Relaxed point defects in TlInSe2 (I4/mcm)

Each is one defect in a periodic cell, named by the atoms that it adds and removes. Nearby atoms may have rearranged, and its site needn't be the most stable one. Unless it was free, the lattice is the bulk crystal's, which may come from another functional.

Tl in place of one Se atom (In12Se23Tl13, charge -1), relaxed in r2SCAN:
48
Lattice="-8.1779 8.1779 0 8.1779 8.1779 0 4.089 4.089 -10.3536" pbc="T T T"
Tl 5.838 10.35 -10.318
Se 1.413 10.903 -10.322
Se 9.42 10.884 -10.298
Se 6.859 13.897 -10.331
Se 2.707 15.034 -10.346
Tl 3.884 4.356 -8.695
Tl 0.126 16.22 -8.744
Tl 0.354 8.141 -8.638
In 4.401 8.33 -8.631
In -0.117 12.194 -8.628
In 8.085 12.371 -8.576
In 4.199 16.431 -8.646
Tl 3.894 12.481 -8.534
Se 2.661 17.689 -6.954
Se -1.429 10.794 -6.859
Se 6.729 10.874 -6.881
Se 1.316 13.643 -6.95
Se 5.446 14.925 -6.905
Se 1.37 5.45 -6.811
Se 5.392 6.6 -6.761
Se 2.654 9.534 -6.844
Tl 8.031 8.055 -5.267
Tl -4.052 12.144 -5.29
Tl -0.025 8.062 -5.238
In 3.985 8.086 -5.171
In -0.028 12.214 -5.169
In 3.977 16.268 -5.19
Tl 4.145 12.172 -5.109
In 8.147 12.155 -5.097
Se 1.407 2.431 -3.585
Se -2.737 9.496 -3.495
Se 5.488 9.528 -3.534
Se -1.429 13.639 -3.472
Se -1.383 5.408 -3.426
Se 1.377 10.886 -3.409
Se 2.646 14.887 -3.415
Se 2.61 6.853 -3.321
Tl 3.768 4.006 -1.999
Tl -0.08 8.49 -1.84
In 0.365 4.144 -1.659
In -4.111 8.116 -1.738
In 4.088 8.307 -1.696
Tl 8.124 8.31 -1.745
Tl 4.417 12.242 -1.705
In 0.033 12.385 -1.723
Se -1.343 2.707 -0.015
Se -5.503 9.549 -0.031
Se 1.436 13.748 -0.022

Tl in place of one Se atom (In12Se23Tl13, charge -3), relaxed in r2SCAN:
48
Lattice="-8.1779 8.1779 0 8.1779 8.1779 0 4.089 4.089 -10.3536" pbc="T T T"
Tl 6.007 10.186 -10.342
Se 1.365 10.9 -10.29
Se 9.712 11.003 -10.328
Se 2.734 14.981 -10.307
Tl 3.968 12.268 -8.79
Tl 3.954 4.295 -8.67
Tl 0.301 8.101 -8.724
In 4.295 8.415 -8.686
In -0.137 12.223 -8.591
In 8.12 12.283 -8.65
In 4.123 16.456 -8.632
Tl 7.851 8.248 -8.426
Se 1.358 5.429 -6.86
Se 6.736 10.881 -6.909
Se 1.321 13.589 -6.887
Se 5.408 14.975 -6.903
Se 2.689 17.804 -6.921
Se 5.365 6.667 -6.787
Se 2.573 9.541 -6.807
Se -1.485 10.833 -6.831
Tl -0.139 8.049 -5.32
Tl 3.918 12.254 -5.337
In 3.981 8.131 -5.181
Tl -0.078 16.136 -5.198
In 4.006 16.357 -5.178
Tl 4.001 4.012 -5.105
In 8.147 12.148 -5.129
In -0.047 12.194 -5.135
Se -1.492 5.431 -3.572
Se 5.469 9.581 -3.551
Se 1.409 2.562 -3.519
Se -2.734 9.556 -3.463
Se 1.44 10.881 -3.429
Se -1.413 13.597 -3.393
Se 2.679 14.933 -3.424
Se 2.735 6.78 -3.322
Tl -0.001 7.953 -2.014
Tl 8.11 8.404 -1.805
Tl 4.31 12.189 -1.822
In 0.289 4.329 -1.683
In -4.109 8.163 -1.714
In 4.173 8.258 -1.698
In 0.074 12.261 -1.689
Tl -3.944 12.241 -1.571
Se -1.347 2.742 -0.048
Se -5.488 9.594 -0.004
Se 2.816 9.764 -0.024
Se 1.443 13.717 -0.013

Tl in place of one Se atom (In12Se23Tl13, charge +2, atomic moments summing to 0.6 μB), relaxed in r2SCAN:
48
Lattice="-8.1779 8.1779 0 8.1779 8.1779 0 4.089 4.089 -10.3536" pbc="T T T"
Se 1.386 10.824 -10.316
Se 9.513 10.844 -10.316
Se 2.628 14.919 -10.31
Se 2.599 6.71 -10.186
In 4.146 8.248 -8.664
Tl -0.032 8.291 -8.667
Tl -4.032 12.26 -8.611
In -0.018 12.259 -8.62
In 8.287 12.41 -8.589
In 4.055 16.346 -8.6
Tl 3.908 12.374 -8.518
Tl 0.09 16.179 -8.515
Se 1.412 13.704 -6.953
Se 1.516 5.627 -6.927
Se 5.498 6.811 -6.854
Se 2.686 9.643 -6.91
Se 6.855 10.974 -6.908
Se 5.484 14.986 -6.891
Se 2.658 17.762 -6.908
Se -1.384 10.906 -6.837
Tl 0.089 8.33 -5.259
In 0.146 4.235 -5.212
Tl 4.226 4.325 -5.184
In 4.062 8.242 -5.226
Tl 8.221 8.378 -5.156
In 0.058 12.332 -5.159
Tl 4.253 12.394 -5.172
In 4.049 16.366 -5.185
Se -1.419 5.468 -3.486
Se 5.558 9.687 -3.453
Se 2.658 14.93 -3.457
Se 1.349 2.697 -3.448
Se 2.777 6.875 -3.418
Se -2.703 9.519 -3.404
Se 1.344 10.833 -3.422
Se -1.398 13.678 -3.44
In -0.814 3.323 -2.181
Tl -0.228 8.243 -1.784
Tl -4 11.921 -1.798
In -4.125 8.073 -1.699
In 4.227 8.268 -1.735
In -0.089 12.212 -1.719
Tl 3.744 12.263 -1.746
Tl 0.077 16.067 -1.701
Tl 2.135 6.121 -0.095
Se -5.511 9.535 -0.013
Se 2.648 9.472 -0.009
Se 1.347 13.614 -0.02

Tl in place of one Se atom (In12Se23Tl13, charge -2, atomic moments summing to 0.4 μB), relaxed in r2SCAN:
48
Lattice="-8.1779 8.1779 0 8.1779 8.1779 0 4.089 4.089 -10.3536" pbc="T T T"
Tl 5.997 10.192 -10.337
Se 1.378 10.904 -10.306
Se 9.674 10.978 -10.309
Se 2.702 15.017 -10.331
Tl 0.278 8.105 -8.75
Tl 3.964 12.428 -8.801
In 4.308 8.381 -8.68
Tl 3.939 4.349 -8.61
In -0.12 12.226 -8.602
In 8.128 12.293 -8.621
In 4.107 16.479 -8.635
Tl 7.936 8.192 -8.471
Se -1.469 10.823 -6.857
Se 6.733 10.863 -6.9
Se 1.316 13.619 -6.9
Se 5.391 14.964 -6.924
Se 2.653 17.774 -6.907
Se 1.352 5.446 -6.84
Se 5.404 6.668 -6.783
Se 2.595 9.528 -6.831
Tl -0.125 8.07 -5.381
Tl 3.962 12.19 -5.296
In 3.988 8.122 -5.183
In -0.04 12.183 -5.151
In 3.986 16.323 -5.177
Tl 3.982 4.007 -5.12
In 8.134 12.146 -5.119
Tl -0.091 16.181 -5.104
Se -1.488 5.45 -3.562
Se 1.403 2.552 -3.519
Se -2.734 9.531 -3.47
Se 5.478 9.565 -3.542
Se 1.411 10.84 -3.434
Se -1.39 13.6 -3.405
Se 2.661 14.918 -3.412
Se 2.722 6.775 -3.332
Tl -0.032 8.011 -2.04
Tl 4.358 12.2 -1.827
In 0.28 4.311 -1.69
In -4.117 8.151 -1.717
In 4.164 8.249 -1.695
Tl 8.136 8.408 -1.69
Tl -3.931 12.236 -1.656
In 0.102 12.278 -1.698
Se -1.367 2.727 -0.047
Se -5.492 9.591 -0.01
Se 2.792 9.736 -0.005
Se 1.45 13.718 -0.005

Tl in place of one In atom (In11Se24Tl13, charge -2), relaxed in r2SCAN:
48
Lattice="-8.1779 8.1779 0 8.1779 8.1779 0 4.089 4.089 -10.3536" pbc="T T T"
Se 1.367 10.933 -10.324
Se -1.372 13.734 -10.324
Se 5.6 17.783 -10.322
Se 2.772 14.967 -10.215
Tl 0.407 8.185 -8.774
Tl 4.109 12.067 -8.789
Tl 4.584 7.993 -8.71
In 8.134 12.27 -8.651
In -0.049 12.282 -8.577
In 4.286 16.367 -8.579
Tl 4.126 4.424 -8.49
Tl 0.329 16.362 -8.544
Se 1.392 5.437 -6.916
Se 2.7 9.573 -6.865
Se 6.796 10.806 -6.926
Se 1.389 13.645 -6.859
Se 2.776 17.753 -6.928
Se -1.408 10.854 -6.847
Se 5.514 14.906 -6.83
Se 5.654 6.313 -6.386
Tl 0.032 8.226 -5.374
In 4.074 8.044 -5.289
Tl 3.931 12.033 -5.315
In 8.133 12.234 -5.178
In 4.055 16.277 -5.159
Tl 8.014 8.017 -5.071
In -0.076 12.303 -5.114
Tl -4.07 12.151 -4.964
Se -1.494 5.526 -3.581
Se 5.451 9.524 -3.572
Se 2.611 6.847 -3.48
Se -2.718 9.543 -3.472
Se 1.282 2.725 -3.376
Se 1.36 10.9 -3.412
Se 2.622 14.995 -3.391
Se -1.396 13.627 -3.293
Tl -0.014 8.271 -1.929
Tl 4.098 12.249 -1.893
In 4.051 8.222 -1.777
In -0.157 4.235 -1.734
In -4.122 8.217 -1.714
Tl 3.785 4.303 -1.641
Tl 8.086 8.323 -1.585
In 0.041 12.295 -1.612
Se 1.379 5.853 -0.42
Se -1.595 2.655 -0.267
Se 5.442 6.807 -0.03
Se 2.694 9.613 -0.015

Tl in place of one In atom (In11Se24Tl13, charge -1, atomic moments summing to 0.7 μB), relaxed in r2SCAN:
48
Lattice="-8.1779 8.1779 0 8.1779 8.1779 0 4.089 4.089 -10.3536" pbc="T T T"
Se 1.387 10.91 -10.347
Se -1.384 13.716 -10.333
Se 6.788 13.699 -10.349
Se 2.748 14.99 -10.272
Tl 0.335 8.173 -8.742
Tl 4.114 12.171 -8.749
Tl 4.421 8.141 -8.634
In -0.03 12.269 -8.612
In 8.144 12.268 -8.633
Tl 0.282 16.362 -8.555
In 4.263 16.367 -8.615
Tl 4.107 4.207 -8.54
Se 1.398 5.45 -6.911
Se 6.779 10.825 -6.913
Se -1.402 10.858 -6.878
Se 1.401 13.641 -6.896
Se 5.514 14.905 -6.864
Se 2.768 17.736 -6.936
Se 2.663 9.588 -6.825
Se 5.562 6.518 -6.578
Tl -0.051 8.171 -5.32
Tl 3.983 12.089 -5.268
In 4.013 8.086 -5.195
In 8.144 12.243 -5.182
In -0.027 12.272 -5.153
In 4.056 16.265 -5.172
Tl 8.031 8.067 -5.106
Tl -4.092 12.154 -5.036
Se -1.469 5.502 -3.537
Se -2.716 9.539 -3.486
Se 5.448 9.543 -3.512
Se 1.332 2.705 -3.42
Se 2.62 6.797 -3.395
Se 1.365 10.901 -3.405
Se -1.417 13.653 -3.418
Se 2.636 14.972 -3.401
Tl -0.018 8.268 -1.869
Tl 4.071 12.281 -1.831
In -0.088 4.181 -1.75
In -4.12 8.207 -1.719
In 4.07 8.205 -1.729
In -0.003 12.335 -1.675
Tl 3.923 4.21 -1.649
Tl 8.111 8.337 -1.649
Se 1.453 5.701 -0.31
Se -1.453 2.671 -0.133
Se 5.473 6.801 0.001
Se 1.473 13.713 -0.01

In in place of one Se atom (In13Se23Tl12, charge +1), loosely relaxed in r2SCAN:
48
Lattice="-8.1779 8.1779 0 8.1779 8.1779 0 4.089 4.089 -10.3536" pbc="T T T"
Se 3.171 7.285 -10.331
Se 9.026 10.532 -10.322
Se 1.447 10.947 -10.323
Se 6.413 13.063 -10.335
Se 2.751 15.025 -10.331
Tl 4.099 4.677 -8.745
Tl 0.528 8.299 -8.688
In -0.086 12.223 -8.602
In 4.205 16.491 -8.627
In 4.575 8.694 -8.487
In 8.054 12.156 -8.467
Tl 3.79 12.555 -8.488
Tl 0.226 16.073 -8.491
Se 1.293 5.433 -6.922
Se 2.693 9.644 -6.854
Se -1.48 10.775 -6.95
Se 5.4 14.909 -6.906
Se 2.614 17.694 -6.93
Se 5.47 6.779 -6.845
Se 1.275 13.585 -6.801
Se 6.716 10.75 -6.723
Tl -0.228 7.972 -5.356
Tl 3.892 3.919 -5.35
In 3.937 8.083 -5.193
In 3.883 16.197 -5.205
Tl 7.94 7.943 -5.094
In -0.145 12.08 -5.138
Tl 3.926 12.079 -5.085
In 8.12 12.161 -5.101
Se -2.778 9.477 -3.571
Se 1.478 2.666 -3.476
Se -1.403 5.492 -3.467
Se 2.558 6.685 -3.529
Se 5.414 9.467 -3.442
Se 1.361 10.802 -3.424
Se -1.439 13.579 -3.423
Se 2.627 14.876 -3.323
Tl -0.242 8.373 -1.978
Tl -3.84 12.007 -1.945
In 0.49 4.524 -1.846
In 4 8.067 -1.843
Tl 8.338 8.424 -1.769
In -4.095 8.147 -1.725
In 0.113 12.337 -1.713
Tl 4.448 12.354 -1.713
In 2.043 6.095 -0.027
Se -5.443 9.613 -0.011
Se 1.488 13.726 -0.027

In in place of one Se atom (In13Se23Tl12, charge +3), loosely relaxed in r2SCAN:
48
Lattice="-8.1779 8.1779 0 8.1779 8.1779 0 4.089 4.089 -10.3536" pbc="T T T"
Se 9.81 10.799 -10.321
Se -1.498 13.649 -10.313
Se 5.45 17.701 -10.311
Tl -0.256 8.312 -8.706
Tl -3.981 11.907 -8.551
Tl 3.749 12.129 -8.563
In 8.28 12.07 -8.646
In -0.076 12.245 -8.615
Tl -0.096 16.161 -8.554
In 4.05 16.247 -8.6
In 3.304 7.312 -8.11
Se 1.365 5.574 -7.071
Se 1.37 13.671 -6.956
Se 2.624 9.524 -6.902
Se 5.553 14.963 -6.899
Se 2.648 17.675 -6.913
Se 5.463 6.78 -6.812
Se -1.349 10.795 -6.842
Se 6.903 10.862 -6.812
Tl 4.306 12.484 -5.259
Tl 4.198 4.25 -5.224
Tl 0.22 8.235 -5.195
In 4.282 8.474 -5.185
In 4.122 16.341 -5.202
In 0.101 4.152 -5.141
In 0.062 12.261 -5.148
Tl 0.17 16.481 -5.093
Se -1.383 5.547 -3.507
Se 2.985 6.79 -3.46
Se 5.662 9.781 -3.453
Se -1.389 13.664 -3.459
Se 2.727 14.92 -3.478
Se 1.511 2.884 -3.368
Se -2.813 9.662 -3.399
Se 1.386 10.844 -3.387
Tl -0.608 8.567 -1.913
In 4.565 8.142 -1.793
Tl 4.058 12.297 -1.808
In 0.029 4.255 -1.692
In -4.227 8.178 -1.693
Tl -3.925 12.208 -1.697
In -0.029 12.288 -1.725
Tl 0.14 16.423 -1.709
In 1.546 6.697 -1.101
Se -1.381 2.719 -0.161
Se 2.64 9.034 -0.163
Se -2.751 6.784 -0.014
Se -1.453 10.827 -0.006

In in place of one Se atom (In13Se23Tl12, charge -1), relaxed in r2SCAN:
48
Lattice="-8.1779 8.1779 0 8.1779 8.1779 0 4.089 4.089 -10.3536" pbc="T T T"
In 5.724 10.266 -10.343
Se 1.44 10.903 -10.33
Se 9.447 10.875 -10.328
Tl 0.156 16.215 -8.758
Tl 3.889 4.363 -8.72
In 4.209 16.417 -8.659
Tl 0.301 8.153 -8.601
In 4.389 8.344 -8.631
In -0.092 12.204 -8.644
In 8.047 12.318 -8.621
Tl 3.974 12.354 -8.494
Se 1.319 13.657 -6.955
Se 2.651 17.69 -6.989
Se 1.347 5.439 -6.875
Se 2.659 9.547 -6.868
Se -1.437 10.812 -6.888
Se 6.725 10.839 -6.891
Se 5.464 14.944 -6.903
Se 5.393 6.634 -6.787
Tl 8.016 8.057 -5.279
Tl -4.098 12.164 -5.314
Tl -0.078 8.043 -5.168
In 3.981 8.108 -5.181
In -0.044 12.229 -5.191
In 3.974 16.297 -5.208
Tl 4.099 12.22 -5.087
In 8.145 12.158 -5.14
Se 1.42 2.47 -3.594
Se -2.727 9.516 -3.528
Se 5.494 9.533 -3.542
Se -1.434 13.638 -3.473
Se -1.357 5.413 -3.448
Se 1.392 10.917 -3.44
Se 2.664 14.903 -3.427
Se 2.621 6.834 -3.343
Tl 3.864 4.008 -1.98
In -4.062 8.119 -1.758
Tl 8.161 8.288 -1.772
Tl 0.055 8.488 -1.773
In 0.387 4.155 -1.705
In 4.096 8.278 -1.719
Tl 4.436 12.227 -1.691
In 0.04 12.379 -1.733
Se -5.476 9.548 -0.06
Se -1.295 2.754 -0.03
Se 2.813 9.822 -0.019
Se -1.351 10.919 -0.005
Se 1.439 13.751 -0.032

In in place of one Se atom (In13Se23Tl12, charge -3), relaxed in r2SCAN:
48
Lattice="-8.1779 8.1779 0 8.1779 8.1779 0 4.089 4.089 -10.3536" pbc="T T T"
In 6.009 10.005 -10.297
Se 1.386 10.907 -10.299
Se 2.777 14.992 -10.326
Tl 0.246 7.999 -8.793
In 7.717 11.958 -8.836
Tl 3.984 12.18 -8.791
Tl 3.817 4.32 -8.613
In 4.277 8.476 -8.618
In -0.147 12.201 -8.604
In 4.143 16.468 -8.639
Tl 7.863 8.201 -8.392
Se 1.131 5.282 -7.126
Se -1.499 10.81 -6.851
Se 1.319 13.55 -6.889
Se 5.423 14.966 -6.92
Se 2.71 17.805 -6.916
Se 5.34 6.68 -6.807
Se 2.557 9.524 -6.781
Se 6.624 10.703 -6.692
Tl -0.112 7.936 -5.372
Tl 3.914 12.216 -5.4
In -0.052 12.148 -5.156
In 8.142 12.125 -5.19
Tl -0.073 16.078 -5.178
In 4.037 16.353 -5.188
In 4.005 8.144 -5.149
Tl -4.152 12.182 -5.048
Se -1.387 5.503 -3.588
Se 5.536 9.597 -3.577
Se 1.44 2.678 -3.481
Se -2.651 9.553 -3.515
Se 1.466 10.895 -3.439
Se -1.382 13.607 -3.427
Se 2.71 14.993 -3.393
Se 2.756 6.806 -3.282
Tl 0.122 8.129 -1.963
Tl 4.296 12.254 -1.921
Tl 8.222 8.432 -1.75
In 0.314 4.451 -1.747
In -4.028 8.228 -1.718
In 4.265 8.314 -1.709
In 0.111 12.294 -1.702
Tl -3.876 12.395 -1.532
Se 2.841 9.864 -0.163
Se -1.242 2.892 -0.097
Se 5.685 6.928 -0.023
Se -5.446 9.619 -0.011
Se 1.461 13.743 -0.017

In in place of one Se atom (In13Se23Tl12, charge +2, atomic moments summing to 0.6 μB), loosely relaxed in r2SCAN:
48
Lattice="-8.1779 8.1779 0 8.1779 8.1779 0 4.089 4.089 -10.3536" pbc="T T T"
Se 9.695 10.828 -10.318
Se -1.468 13.634 -10.343
Se 5.462 17.69 -10.32
Tl -0.266 8.196 -8.748
Tl -3.984 11.898 -8.592
Tl 3.779 12.054 -8.564
In -0.075 12.207 -8.638
In 8.274 12.241 -8.646
In 4.042 16.233 -8.626
Tl -0.112 16.206 -8.546
In 3.304 7.292 -8.13
Se 1.442 5.544 -6.957
Se 1.369 13.659 -6.992
Se 2.653 17.688 -6.953
Se 2.633 9.493 -6.893
Se 6.873 10.914 -6.897
Se 5.534 14.964 -6.903
Se 5.458 6.743 -6.816
Se -1.375 10.808 -6.846
Tl 4.151 4.257 -5.198
In -4.061 8.204 -5.215
Tl 0.189 8.18 -5.25
In 0.033 12.284 -5.175
Tl 4.282 12.488 -5.246
In 0.048 4.079 -5.111
In 4.234 8.372 -5.15
Tl 0.178 16.471 -5.125
Se -1.362 5.502 -3.479
Se 5.673 9.742 -3.515
Se -1.388 13.688 -3.468
Se 2.723 14.944 -3.509
Se 1.481 2.716 -3.442
Se -2.782 9.654 -3.415
Se 1.377 10.868 -3.42
Se 2.902 6.848 -3.349
Tl -0.469 8.574 -1.962
In 4.487 8.259 -1.751
Tl 4.1 12.226 -1.841
In -4.184 8.16 -1.718
Tl -3.989 12.204 -1.721
In -0.034 12.302 -1.741
Tl 0.113 16.436 -1.713
In 0.151 4.208 -1.648
In 1.592 6.718 -0.728
Se -1.4 2.649 -0.15
Se 2.803 9.465 -0.098
Se -2.737 6.762 -0.023
Se -1.457 10.834 -0.035

In in place of one Se atom (In13Se23Tl12, charge -2, atomic moments summing to 0.4 μB), relaxed in r2SCAN:
48
Lattice="-8.1779 8.1779 0 8.1779 8.1779 0 4.089 4.089 -10.3536" pbc="T T T"
Se 5.554 17.817 -10.351
In 5.915 10.081 -10.295
Se 1.392 10.906 -10.319
Tl 0.231 7.999 -8.786
In 7.772 11.964 -8.796
Tl 3.92 12.328 -8.797
Tl 3.806 4.334 -8.582
In 4.292 8.421 -8.613
In -0.143 12.195 -8.62
In 4.121 16.459 -8.643
Tl 7.89 8.146 -8.445
Se 1.149 5.295 -7.093
Se -1.482 10.801 -6.866
Se 1.311 13.59 -6.921
Se 5.401 14.937 -6.934
Se 2.665 17.759 -6.915
Se 5.39 6.685 -6.8
Se 2.589 9.523 -6.808
Se 6.63 10.698 -6.707
Tl -0.118 7.946 -5.398
Tl 3.965 12.172 -5.331
In 4.025 8.15 -5.158
In 8.132 12.125 -5.18
In -0.044 12.158 -5.176
In 4.022 16.326 -5.192
Tl -4.18 12.173 -5.097
Tl -0.059 16.169 -5.081
Se -1.391 5.488 -3.565
Se 5.541 9.594 -3.558
Se 1.448 2.649 -3.502
Se -2.662 9.551 -3.533
Se 1.447 10.876 -3.449
Se -1.36 13.614 -3.435
Se 2.706 14.971 -3.387
Se 2.754 6.808 -3.305
Tl 0.139 8.212 -1.984
Tl 4.345 12.274 -1.883
In 0.32 4.394 -1.757
In -4.027 8.228 -1.731
In 4.244 8.306 -1.707
Tl 8.247 8.436 -1.659
In 0.13 12.309 -1.71
Tl -3.851 12.414 -1.603
Se -1.248 2.855 -0.086
Se 2.813 9.813 -0.115
Se 5.66 6.9 -0.023
Se -5.452 9.617 -0.021
Se -1.348 10.92 -0.007

In in place of one Tl atom (In13Se24Tl11, charge +2), relaxed in r2SCAN:
48
Lattice="-8.1779 8.1779 0 8.1779 8.1779 0 4.089 4.089 -10.3536" pbc="T T T"
Se 1.394 10.909 -10.287
Se 2.781 15.055 -10.313
Se 9.875 11.303 -9.999
In 4.094 8.495 -8.69
In 2.994 5.128 -8.601
Tl -0.106 8.409 -8.64
In -0.143 12.293 -8.643
In 7.777 12.318 -8.612
Tl 3.847 12.559 -8.627
In 4.192 16.545 -8.645
Tl 0.294 16.45 -8.525
Se 5.006 6.393 -7.253
Se 1.335 13.658 -6.952
Se 1.064 5.554 -6.885
Se 6.725 10.686 -6.914
Se -1.429 10.83 -6.887
Se 5.462 14.997 -6.945
Se 2.732 17.848 -6.908
Se 2.664 9.527 -6.826
In 3.916 7.9 -5.195
Tl 4.113 12.005 -5.206
In 0.064 12.151 -5.191
In 4.044 16.317 -5.198
Tl -0.182 8.131 -5.116
Tl -3.966 12.037 -5.109
In 8.155 11.955 -5.149
Tl 0.085 16.075 -5.027
Se 5.563 9.371 -3.731
Se 1.514 2.537 -3.47
Se -1.286 5.329 -3.473
Se -2.65 9.507 -3.492
Se 1.489 10.791 -3.473
Se -1.325 13.575 -3.48
Se 2.731 14.896 -3.433
Se 2.808 6.625 -3.222
In 0.286 4.091 -1.797
In 4.31 8.235 -1.754
In 0.135 12.232 -1.762
Tl 4.145 12.358 -1.798
Tl 0.199 8.1 -1.725
In -4.038 8.153 -1.726
Tl -3.879 12.032 -1.655
Tl 0.274 16.269 -1.624
Se 2.699 9.589 -0.184
Se -5.497 9.606 -0.086
Se 1.501 13.724 -0.094
Se -1.451 2.936 -0.047
Se 1.574 5.512 -0.043

In in place of one Tl atom (In13Se24Tl11, charge +1, atomic moments summing to 0.7 μB), loosely relaxed in r2SCAN:
48
Lattice="-8.1779 8.1779 0 8.1779 8.1779 0 4.089 4.089 -10.3536" pbc="T T T"
Se 2.714 6.834 -10.312
Se 1.372 10.91 -10.308
Se 2.725 15.038 -10.327
Se 9.65 10.996 -10.238
In 4.146 16.498 -8.654
In 3.547 4.629 -8.568
Tl -0.026 8.348 -8.626
In 4.123 8.346 -8.642
In -0.128 12.301 -8.64
In 7.99 12.299 -8.644
Tl 3.882 12.497 -8.641
Tl 0.106 16.459 -8.55
Se 1.312 5.507 -6.952
Se 5.344 6.679 -6.999
Se 2.665 9.573 -6.881
Se -1.433 10.83 -6.901
Se 6.76 10.807 -6.897
Se 1.337 13.664 -6.937
Se 5.444 14.99 -6.932
Se 2.691 17.818 -6.928
In 3.991 8.068 -5.185
Tl -3.977 12.106 -5.193
Tl 4.129 12.092 -5.214
In 8.233 12.118 -5.181
In 0.054 12.155 -5.196
In 4.008 16.325 -5.197
Tl -0.16 8.039 -5.137
Tl -0.085 16.151 -5.056
Se 5.515 9.495 -3.572
Se 1.478 2.606 -3.459
Se -1.332 5.38 -3.477
Se -2.672 9.531 -3.519
Se 1.462 10.806 -3.463
Se -1.352 13.578 -3.484
Se 2.718 6.701 -3.361
Se 2.701 14.919 -3.419
In 0.131 4.042 -1.753
In 0.097 12.233 -1.752
Tl 4.173 12.29 -1.758
Tl 0.161 8.125 -1.716
In -4.055 8.185 -1.74
In 4.176 8.183 -1.746
Tl -3.947 12.215 -1.711
Tl 0.193 16.291 -1.602
Se 1.466 5.51 -0.055
Se -5.504 9.616 -0.065
Se 2.684 9.598 -0.102
Se 1.474 13.704 -0.075
